Relaxed structures: Pm-3n Mo3Ga(100) on P-1 CaGe2O5(100)

3 cells of Mo3Ga(100) on 2 of CaGe2O5(100), with [011] along [001]; the film is strained by +3.5% and −3.2% in the plane and +0.1% along its normal. The learned potential PET-MAD placed the film on the substrate, for up to three pairs of terminations. DFT then relaxed up to 6 Å on each side of the interface, with the rest of the substrate held and the rest of the film rigid, and the same atoms of each slab alone.

The strained slab of Pm-3n Mo3Ga(100) alone (15 Ga and 45 Mo atoms), relaxed in r2SCAN+rVV10:
60
Lattice="-1.7645 6.6269 0 -11.0514 0 0 0 0 25.6" pbc="T T F"
Mo -8.376 0.283 7.263
Mo -1.068 3.483 7.263
Mo -5.638 5.12 7.31
Ga -10.245 1.882 8.25
Ga -3.46 4.055 8.268
Ga -7.744 6.339 8.266
Mo -1.578 0.196 8.47
Mo -3.691 1.282 8.486
Mo -5.753 2.479 8.48
Mo -7.867 3.569 8.469
Mo -10.043 4.628 8.478
Mo -12.221 5.761 8.479
Mo -8.113 0.776 9.577
Mo -1.334 2.98 9.575
Mo -5.606 5.193 9.622
Mo -10.872 0.791 10.838
Mo -5.348 0.759 10.839
Mo -9.626 2.968 10.839
Mo -4.099 2.998 10.838
Mo -8.365 5.2 10.84
Mo -2.846 5.185 10.84
Ga -2.589 0.779 10.881
Ga -6.856 2.98 10.88
Ga -11.132 5.193 10.879
Mo -8.11 0.777 12.09
Mo -1.337 2.984 12.09
Mo -5.606 5.193 12.102
Mo -1.515 0.226 13.313
Mo -3.658 1.326 13.314
Ga -10.251 1.879 13.316
Mo -5.787 2.435 13.313
Mo -7.93 3.535 13.314
Ga -3.471 4.088 13.316
Mo -10.059 4.644 13.313
Mo -12.202 5.744 13.314
Ga -7.743 6.297 13.316
Mo -8.114 0.775 14.584
Mo -1.334 2.984 14.584
Mo -5.606 5.194 14.584
Ga -2.588 0.774 15.682
Ga -6.86 2.983 15.682
Ga -11.132 5.192 15.682
Mo -10.872 0.792 15.776
Mo -5.356 0.759 15.776
Mo -9.627 2.968 15.776
Mo -4.093 3.001 15.776
Mo -8.365 5.21 15.776
Mo -2.848 5.177 15.776
Mo -8.117 0.774 17.103
Mo -1.337 2.983 17.103
Mo -5.609 5.192 17.103
Mo -1.52 0.227 17.98
Mo -3.656 1.327 17.98
Mo -5.792 2.436 17.98
Mo -7.928 3.536 17.98
Mo -10.064 4.644 17.98
Mo -12.2 5.745 17.98
Ga -10.251 1.883 18.323
Ga -3.471 4.092 18.323
Ga -7.743 6.301 18.323

The interface (16 Ca, 15 Ga, 32 Ge, 45 Mo and 80 O atoms), relaxed in r2SCAN+rVV10:
188
Lattice="-1.7645 6.6269 0 -11.0514 0 0 0 0 46.08" pbc="T T F"
O -8.837 0.672 7.038
O -3.312 0.672 7.038
Ca -11.07 0.134 7.195
Ca -5.544 0.134 7.195
O -11.457 1.965 8.182
O -5.932 1.965 8.182
Ca -9.277 2.798 8.376
Ca -3.752 2.798 8.376
O -8.759 5.335 8.368
O -3.233 5.335 8.368
Ge -10.188 6.372 8.466
Ge -4.662 6.372 8.466
O -11.599 5.337 8.661
O -6.074 5.337 8.661
O -8.177 0.999 9.674
O -2.652 0.999 9.674
O -7.565 3.451 9.729
O -2.039 3.451 9.729
Ge -6.505 1.946 9.923
Ge -0.979 1.946 9.923
Ge -7.429 5.213 10.025
Ge -1.903 5.213 10.025
O -11.1 0.376 10.265
O -5.574 0.376 10.265
O -10.378 2.813 10.418
O -4.852 2.813 10.418
O -8.87 5.176 11.286
O -3.345 5.176 11.286
O -11.694 5.106 11.487
O -6.168 5.106 11.487
Ge -10.249 4.128 11.555
Ge -4.723 4.128 11.555
Ca -9.334 0.933 11.686
Ca -3.808 0.933 11.686
O -7.085 2.084 11.867
O -1.559 2.084 11.867
O -9.873 3.321 13.072
O -4.347 3.321 13.072
Ca -7.655 4.497 13.263
Ca -2.13 4.497 13.263
Ge -6.736 1.302 13.402
Ge -1.21 1.302 13.402
O -10.824 0.306 13.452
O -5.298 0.306 13.452
O -8.142 0.292 13.663
O -2.617 0.292 13.663
O -6.599 2.617 14.556
O -1.073 2.617 14.556
O -11.395 5.02 14.599
O -5.869 5.02 14.599
Ge -9.579 0.184 14.94
Ge -4.053 0.184 14.94
Ge -10.461 3.497 14.94
Ge -4.936 3.497 14.94
O -9.528 1.974 15.28
O -4.002 1.974 15.28
O -8.798 4.377 15.323
O -3.272 4.377 15.323
O -11.016 0.075 16.216
O -5.49 0.075 16.216
O -8.334 0.061 16.428
O -2.809 0.061 16.428
Ge -8.662 5.692 16.477
Ge -3.136 5.692 16.477
Ca -7.742 2.497 16.617
Ca -2.216 2.497 16.617
O -11.05 3.673 16.807
O -5.524 3.673 16.807
O -8.287 4.886 18.005
O -2.762 4.886 18.005
Ca -11.595 6.062 18.196
Ca -6.07 6.062 18.196
Ge -10.676 2.867 18.335
Ge -5.15 2.867 18.335
O -9.238 1.871 18.385
O -3.713 1.871 18.385
O -6.557 1.857 18.596
O -1.031 1.857 18.596
O -10.539 4.182 19.489
O -5.013 4.182 19.489
O -9.809 6.585 19.532
O -4.284 6.585 19.532
Ge -7.994 1.748 19.873
Ge -2.468 1.748 19.873
Ge -8.876 5.062 19.873
Ge -3.35 5.062 19.873
O -7.942 3.539 20.213
O -2.417 3.539 20.213
O -7.213 5.942 20.256
O -1.687 5.942 20.256
O -9.4 1.637 21.161
O -3.883 1.629 21.167
O -1.171 1.656 21.349
Ge -10.806 0.64 21.377
Ge -5.291 0.627 21.39
O -6.707 1.645 21.369
Ca -11.725 4.119 21.541
Ca -6.202 4.104 21.57
O -9.443 5.212 21.731
O -3.938 5.201 21.739
O -12.216 6.437 22.911
O -6.701 6.374 22.9
Ca -8.177 0.987 23.111
Ca -2.61 0.995 23.065
Ge -9.137 4.492 23.343
O -7.715 3.472 23.424
O -2.183 3.52 23.409
Ge -3.615 4.529 23.368
O -10.729 3.767 23.525
O -5.211 3.814 23.614
O -3.373 5.927 24.349
O -8.889 5.864 24.365
Ge -5.497 0.144 24.647
O -6.578 1.545 24.628
Ge -11.018 0.204 24.659
O -4.024 1.296 24.682
O -1.074 1.598 24.674
O -9.56 1.356 24.772
Ge -6.422 3.28 24.934
Ge -0.902 3.371 24.901
O -12.22 5.693 25.889
O -6.724 5.798 26.022
O -7.824 3.39 26.114
O -2.366 3.409 26.052
O -10.655 3.56 26.09
Ge -3.663 2.098 26.207
O -5.08 3.344 26.152
Ge -9.397 2.292 26.289
Mo -12.1 5.641 27.906
Mo -6.599 5.888 28.001
Ga -0.829 1.221 28.224
Mo -7.814 3.387 28.247
Ga -5.092 3.535 28.155
Mo -2.24 3.582 28.205
Ga -9.373 5.747 28.221
Mo -3.525 1.214 28.474
Mo -9.175 1.295 28.501
Mo -6.354 1.33 29.285
Mo -10.661 3.525 29.284
Mo -3.796 5.646 29.278
Mo -6.151 4.02 30.621
Mo -8.274 5.142 30.636
Ga -4.23 0.107 30.708
Mo -10.779 0.731 30.694
Mo -1.864 1.844 30.677
Ga -8.46 2.413 30.738
Mo -3.996 2.944 30.653
Ga -1.688 4.621 30.65
Mo -10.432 6.205 30.717
Mo -6.326 1.264 31.844
Mo -10.617 3.49 31.841
Mo -3.819 5.705 31.839
Mo -9.101 1.284 33.118
Mo -3.562 1.268 33.118
Ga -0.805 1.276 33.116
Mo -7.833 3.477 33.118
Ga -5.077 3.485 33.116
Mo -2.321 3.493 33.118
Mo -12.105 5.686 33.118
Ga -9.349 5.694 33.116
Mo -6.593 5.702 33.118
Mo -6.331 1.275 34.314
Mo -10.603 3.483 34.314
Mo -3.823 5.692 34.314
Ga -4.193 0.172 35.544
Ga -8.465 2.38 35.544
Ga -1.686 4.589 35.544
Mo -10.786 0.725 35.574
Mo -1.873 1.828 35.576
Mo -4.006 2.934 35.574
Mo -6.145 4.037 35.576
Mo -8.278 5.143 35.574
Mo -10.417 6.246 35.576
Mo -6.329 1.277 36.847
Mo -10.601 3.486 36.847
Mo -3.821 5.695 36.847
Mo -3.554 1.246 37.954
Mo -9.106 1.308 37.955
Mo -7.827 3.455 37.954
Mo -2.326 3.517 37.955
Mo -12.098 5.664 37.954
Mo -6.598 5.726 37.955
Ga -0.806 1.276 38.151
Ga -5.078 3.485 38.151
Ga -9.35 5.694 38.151
Mo -6.327 1.269 39.144
Mo -10.599 3.478 39.144
Mo -3.82 5.687 39.144

The strained slab of Pm-3n Mo3Ga(100) alone (15 Ga and 45 Mo atoms), relaxed in r2SCAN+rVV10:
60
Lattice="-1.7645 6.6269 0 -11.0514 0 0 0 0 25.6" pbc="T T F"
Ga -0.645 0.885 7.263
Ga -4.917 3.095 7.264
Ga -9.189 5.303 7.264
Mo -8.975 0.908 7.545
Mo -3.365 0.864 7.545
Mo -7.638 3.073 7.545
Mo -2.196 3.117 7.545
Mo -11.909 5.282 7.544
Mo -6.469 5.326 7.544
Mo -6.171 0.885 8.443
Mo -10.442 3.094 8.443
Mo -3.663 5.304 8.443
Mo -10.632 0.346 9.828
Mo -1.709 1.425 9.828
Mo -3.853 2.555 9.828
Mo -5.981 3.635 9.828
Mo -8.125 4.764 9.828
Mo -10.253 5.843 9.828
Ga -8.306 1.99 9.877
Ga -1.527 4.199 9.876
Ga -5.799 6.408 9.876
Mo -6.17 0.886 11.035
Mo -10.442 3.095 11.035
Mo -3.663 5.304 11.035
Mo -8.94 0.894 12.29
Mo -3.401 0.878 12.291
Ga -0.645 0.886 12.289
Mo -7.673 3.087 12.291
Ga -4.917 3.095 12.289
Mo -2.161 3.103 12.29
Mo -11.945 5.296 12.291
Ga -9.189 5.304 12.289
Mo -6.433 5.312 12.29
Mo -6.17 0.884 13.486
Mo -10.442 3.093 13.486
Mo -3.663 5.302 13.486
Mo -10.625 0.335 14.747
Mo -1.713 1.438 14.749
Ga -8.305 1.99 14.716
Mo -3.846 2.544 14.747
Mo -5.985 3.647 14.749
Ga -1.525 4.199 14.716
Mo -8.118 4.753 14.747
Mo -10.257 5.856 14.749
Ga -5.797 6.408 14.716
Mo -6.168 0.887 16.019
Mo -10.44 3.095 16.019
Mo -3.661 5.304 16.019
Mo -8.945 0.918 17.128
Mo -3.394 0.856 17.127
Mo -7.666 3.065 17.127
Mo -2.166 3.127 17.128
Mo -11.938 5.274 17.127
Mo -6.438 5.336 17.128
Ga -0.645 0.886 17.323
Ga -4.917 3.095 17.323
Ga -9.189 5.304 17.323
Mo -6.167 0.879 18.317
Mo -10.439 3.088 18.317
Mo -3.659 5.297 18.317

The interface (16 Ca, 15 Ga, 32 Ge, 45 Mo and 80 O atoms), relaxed in r2SCAN+rVV10:
188
Lattice="-1.7645 6.6269 0 -11.0514 0 0 0 0 46.08" pbc="T T F"
O -8.614 0.923 6.565
O -3.088 0.923 6.565
Ca -9.188 2.8 7.634
Ca -3.662 2.8 7.634
O -8.651 5.212 7.731
O -3.125 5.212 7.731
Ge -10.051 6.35 7.728
Ge -4.526 6.35 7.728
O -11.301 5.152 8.06
O -5.775 5.152 8.06
O -7.308 3.255 8.767
O -1.782 3.255 8.767
Ge -7.327 5.146 9.057
Ge -1.801 5.146 9.057
O -8.069 0.825 9.154
O -2.543 0.825 9.154
O -11.021 0.379 9.375
O -5.496 0.379 9.375
Ge -6.571 1.817 9.527
Ge -1.046 1.817 9.527
O -10.372 2.688 9.725
O -4.846 2.688 9.725
O -8.7 4.961 10.5
O -3.174 4.961 10.5
O -11.656 5.053 10.744
O -6.13 5.053 10.744
Ge -10.195 4.089 10.795
Ge -4.669 4.089 10.795
Ca -9.369 0.788 10.965
Ca -3.844 0.788 10.965
O -7.117 2.134 11.233
O -1.591 2.134 11.233
O -9.873 3.321 12.386
O -4.347 3.321 12.386
Ca -7.655 4.497 12.577
Ca -2.13 4.497 12.577
Ge -6.736 1.302 12.716
Ge -1.21 1.302 12.716
O -10.824 0.306 12.766
O -5.298 0.306 12.766
O -8.142 0.292 12.977
O -2.617 0.292 12.977
O -6.599 2.617 13.87
O -1.073 2.617 13.87
O -11.395 5.02 13.913
O -5.869 5.02 13.913
Ge -9.579 0.184 14.254
Ge -4.053 0.184 14.254
Ge -10.461 3.497 14.254
Ge -4.936 3.497 14.254
O -9.528 1.974 14.594
O -4.002 1.974 14.594
O -8.798 4.377 14.637
O -3.272 4.377 14.637
O -11.016 0.075 15.53
O -5.49 0.075 15.53
O -8.334 0.061 15.742
O -2.809 0.061 15.742
Ge -8.662 5.692 15.791
Ge -3.136 5.692 15.791
Ca -7.742 2.497 15.931
Ca -2.216 2.497 15.931
O -11.05 3.673 16.121
O -5.524 3.673 16.121
O -8.287 4.886 17.319
O -2.762 4.886 17.319
Ca -11.595 6.062 17.51
Ca -6.07 6.062 17.51
Ge -10.676 2.867 17.649
Ge -5.15 2.867 17.649
O -9.238 1.871 17.699
O -3.713 1.871 17.699
O -6.557 1.857 17.91
O -1.031 1.857 17.91
O -10.539 4.182 18.803
O -5.013 4.182 18.803
O -9.809 6.585 18.846
O -4.284 6.585 18.846
Ge -7.994 1.748 19.187
Ge -2.468 1.748 19.187
Ge -8.876 5.062 19.187
Ge -3.35 5.062 19.187
O -7.942 3.539 19.527
O -2.417 3.539 19.527
O -7.213 5.942 19.57
O -1.687 5.942 19.57
O -9.43 1.64 20.463
O -3.905 1.64 20.463
Ge -10.837 0.63 20.724
Ge -5.311 0.63 20.724
O -6.749 1.626 20.675
O -1.223 1.626 20.675
Ca -11.682 4.062 20.864
Ca -6.156 4.062 20.864
O -9.466 5.201 21.078
O -3.932 5.213 21.088
O -6.677 6.414 22.209
O -12.212 6.454 22.23
Ca -2.674 1.044 22.461
Ca -8.219 1.062 22.489
Ge -9.131 4.401 22.638
O -7.659 3.444 22.653
O -2.142 3.45 22.676
Ge -3.608 4.417 22.653
O -10.595 3.476 22.906
O -5.071 3.482 22.914
O -8.954 5.783 23.731
O -3.444 5.79 23.763
Ge -5.47 0.015 23.932
Ge -11.027 0.043 23.953
O -6.531 1.474 24.031
O -1.022 1.503 24.039
Ge -6.49 3.345 24.289
Ge -0.961 3.365 24.299
O -3.942 0.988 24.362
O -9.488 0.986 24.452
O -11.972 5.219 24.578
O -6.423 5.207 24.613
O -8.04 3.355 25.275
O -2.508 3.368 25.334
Ge -3.782 2.221 25.61
Ge -9.335 2.279 25.683
O -5.218 3.239 25.665
O -10.748 3.321 25.665
Ca -10.162 5.728 25.849
Ca -4.589 5.495 26.006
O -8.913 1.228 27.026
O -3.365 1.178 26.967
Ga -1.311 0.16 28.641
Ga -5.675 2.439 28.629
Ga -9.909 4.577 28.644
Mo -4.192 0.186 28.734
Mo -2.874 2.389 28.748
Mo -9.708 0.137 28.769
Mo -8.336 2.434 28.788
Mo -7.173 4.61 28.771
Mo -1.586 4.612 28.754
Mo -6.83 0.173 29.709
Mo -11.243 2.419 29.716
Mo -4.374 4.596 29.665
Mo -2.447 0.723 31.067
Ga -9.029 1.291 31.091
Mo -4.56 1.871 31.08
Mo -6.716 2.924 31.116
Ga -2.254 3.522 31.128
Mo -8.852 4.048 31.112
Mo -10.977 5.161 31.097
Ga -6.518 5.689 31.128
Mo -2.064 6.281 31.111
Mo -6.896 0.201 32.282
Mo -11.162 2.383 32.28
Mo -4.388 4.601 32.275
Mo -9.666 0.196 33.546
Mo -4.127 0.179 33.547
Ga -1.37 0.187 33.545
Mo -8.399 2.388 33.547
Ga -5.642 2.396 33.545
Mo -2.886 2.405 33.546
Ga -9.914 4.605 33.545
Mo -7.158 4.614 33.546
Mo -1.619 4.597 33.547
Mo -6.896 0.186 34.742
Mo -11.168 2.395 34.742
Mo -4.388 4.604 34.742
Mo -2.439 0.739 36.005
Ga -9.031 1.292 35.972
Mo -4.572 1.845 36.003
Mo -6.71 2.948 36.005
Ga -2.251 3.501 35.972
Mo -8.844 4.054 36.003
Mo -10.982 5.157 36.005
Ga -6.523 5.71 35.972
Mo -2.064 6.263 36.003
Mo -6.894 0.188 37.275
Mo -11.166 2.397 37.275
Mo -4.386 4.606 37.275
Mo -9.671 0.219 38.384
Mo -4.12 0.157 38.383
Mo -8.392 2.366 38.383
Mo -2.891 2.428 38.384
Mo -7.163 4.637 38.384
Mo -1.612 4.575 38.383
Ga -1.371 0.187 38.58
Ga -5.643 2.396 38.58
Ga -9.915 4.605 38.58
Mo -6.893 0.18 39.573
Mo -11.165 2.389 39.573
Mo -4.385 4.598 39.573
